Relaxed structures: P6/mmm NbAu2(11-20) on Fm-3m Cu(100)

3 cells of NbAu2(11-20) on 10 of Cu(100), with [0001] along [01-2]; the film is strained by −0.9% and −2.7% in the plane and +1.5% along its normal. The learned potential PET-MAD placed the film on the substrate, for up to three pairs of terminations. DFT then relaxed up to 6 Å on each side of the interface, with the rest of the substrate held and the rest of the film rigid, and the same atoms of each slab alone.

The interface (30 Au, 70 Cu and 15 Nb atoms), relaxed in r2SCAN+rVV10:
115
Lattice="2.5239 7.5718 0 -7.5718 2.5239 0 0 0 35.84" pbc="T T F"
Cu -5.048 2.523 6.797
Cu -2.524 2.523 6.797
Cu 0 2.523 6.797
Cu -5.048 5.047 6.797
Cu -2.524 5.047 6.797
Cu 0 5.047 6.797
Cu -5.048 7.571 6.797
Cu -2.524 7.57 6.797
Cu 0 7.57 6.797
Cu 2.524 7.571 6.797
Cu -1.263 1.261 8.515
Cu -6.311 3.785 8.515
Cu -3.787 3.785 8.515
Cu -1.263 3.784 8.515
Cu 1.261 3.784 8.515
Cu -3.787 6.308 8.515
Cu -1.263 6.308 8.515
Cu 1.261 6.308 8.515
Cu -3.787 8.832 8.515
Cu -1.263 8.832 8.515
Cu 0.001 0.001 10.293
Cu -5.047 2.525 10.293
Cu -2.523 2.525 10.293
Cu 0.001 2.525 10.293
Cu -5.047 5.049 10.293
Cu -2.523 5.049 10.293
Cu 0.001 5.049 10.293
Cu -5.047 7.573 10.293
Cu -2.523 7.573 10.293
Cu 0.001 7.573 10.293
Cu -3.786 1.262 12.046
Cu -1.262 1.262 12.046
Cu -6.31 3.786 12.046
Cu -3.786 3.786 12.046
Cu -1.262 3.786 12.046
Cu 1.262 3.786 12.046
Cu -3.786 6.31 12.046
Cu -1.262 6.31 12.046
Cu 1.262 6.31 12.046
Cu -3.786 8.834 12.046
Cu -5.037 2.515 13.845
Cu -2.521 2.521 13.848
Cu -0.003 2.528 13.848
Cu -5.059 5.058 13.845
Cu -2.53 5.059 13.848
Cu -0.007 5.06 13.837
Cu 0.008 7.56 13.837
Cu -5.041 10.085 13.848
Cu -5.057 7.581 13.852
Cu -2.514 7.562 13.852
Cu -1.248 1.228 15.623
Cu -6.293 3.768 15.62
Cu -3.804 3.807 15.619
Cu -1.275 3.822 15.625
Cu 1.217 3.813 15.649
Cu -3.824 6.326 15.64
Cu -3.745 8.817 15.64
Cu -1.216 8.807 15.647
Cu -1.256 6.316 15.681
Cu 1.26 6.302 15.681
Cu -0.052 2.434 17.348
Cu -2.479 2.617 17.345
Cu -4.935 2.503 17.429
Cu -5.162 5.07 17.434
Cu -2.693 5.118 17.44
Cu -4.879 10.024 17.436
Cu -0.128 5.02 17.52
Cu -5.029 7.556 17.458
Cu -2.532 7.586 17.457
Cu 0.135 7.605 17.513
Au 0.656 3.432 19.547
Au 1.344 6.002 19.541
Au -1.308 6.629 19.539
Au -0.443 0.999 19.65
Au -3.124 1.62 19.559
Au -2.023 4.056 19.644
Nb -5.016 3.788 19.741
Nb -4.097 6.283 19.677
Nb -3.432 8.87 19.677
Nb -0.366 5.051 21.939
Nb 0.415 7.577 21.942
Au -4.184 2.104 21.997
Nb -1.236 2.529 21.995
Au -6.736 2.958 21.979
Au -3.309 4.621 21.976
Au -5.863 5.475 21.994
Au -2.48 7.149 21.961
Au -5.046 8.003 21.96
Au -0.386 0.845 24.319
Au -2.928 1.692 24.319
Au 0.456 3.369 24.319
Nb -5.024 3.788 24.32
Au -2.087 4.215 24.319
Au 1.297 5.892 24.319
Nb -4.182 6.311 24.32
Au -1.246 6.739 24.319
Nb -3.341 8.835 24.32
Au -4.158 2.1 26.65
Au -3.316 4.624 26.65
Au -2.475 7.147 26.65
Au -6.731 2.956 26.651
Au -5.89 5.48 26.651
Au -5.048 8.004 26.651
Nb -1.241 2.526 26.753
Nb -0.399 5.05 26.753
Nb 0.442 7.574 26.753
Nb -5.023 3.788 28.826
Nb -4.182 6.312 28.826
Nb -3.34 8.836 28.826
Au -0.31 0.824 29.156
Au -3 1.719 29.154
Au 0.531 3.348 29.156
Au -2.159 4.243 29.154
Au 1.372 5.872 29.156
Au -1.317 6.767 29.154

The strained slab of P6/mmm NbAu2(11-20) alone (30 Au and 15 Nb atoms), relaxed in r2SCAN+rVV10:
45
Lattice="2.5239 7.5718 0 -7.5718 2.5239 0 0 0 23.04" pbc="T T F"
Au -0.317 0.825 6.701
Au -2.998 1.718 6.698
Au 0.525 3.349 6.699
Au -2.156 4.242 6.7
Au 1.369 5.872 6.697
Au -1.312 6.765 6.702
Nb -5.023 3.794 7.028
Nb -4.18 6.319 7.029
Nb -3.338 8.844 7.028
Nb -1.235 2.534 9.049
Nb -0.395 5.056 9.05
Nb 0.448 7.582 9.049
Au -4.154 2.103 9.192
Au -6.73 2.962 9.192
Au -3.314 4.627 9.192
Au -5.889 5.486 9.192
Au -2.473 7.151 9.192
Au -5.049 8.01 9.191
Au -0.384 0.849 11.523
Au -2.927 1.696 11.522
Au 0.457 3.373 11.523
Nb -5.022 3.792 11.524
Au -2.085 4.22 11.522
Au 1.298 5.897 11.523
Nb -4.181 6.316 11.524
Au -1.244 6.744 11.522
Nb -3.34 8.84 11.524
Au -4.156 2.104 13.853
Au -6.729 2.96 13.854
Au -3.315 4.628 13.853
Au -5.888 5.484 13.854
Au -2.473 7.152 13.853
Au -5.047 8.008 13.854
Nb -1.239 2.53 13.956
Nb -0.398 5.054 13.956
Nb 0.443 7.578 13.956
Nb -5.021 3.793 16.03
Nb -4.18 6.317 16.03
Nb -3.339 8.841 16.03
Au -0.309 0.828 16.36
Au -2.998 1.723 16.358
Au 0.532 3.352 16.36
Au -2.157 4.247 16.358
Au 1.374 5.876 16.36
Au -1.316 6.771 16.358
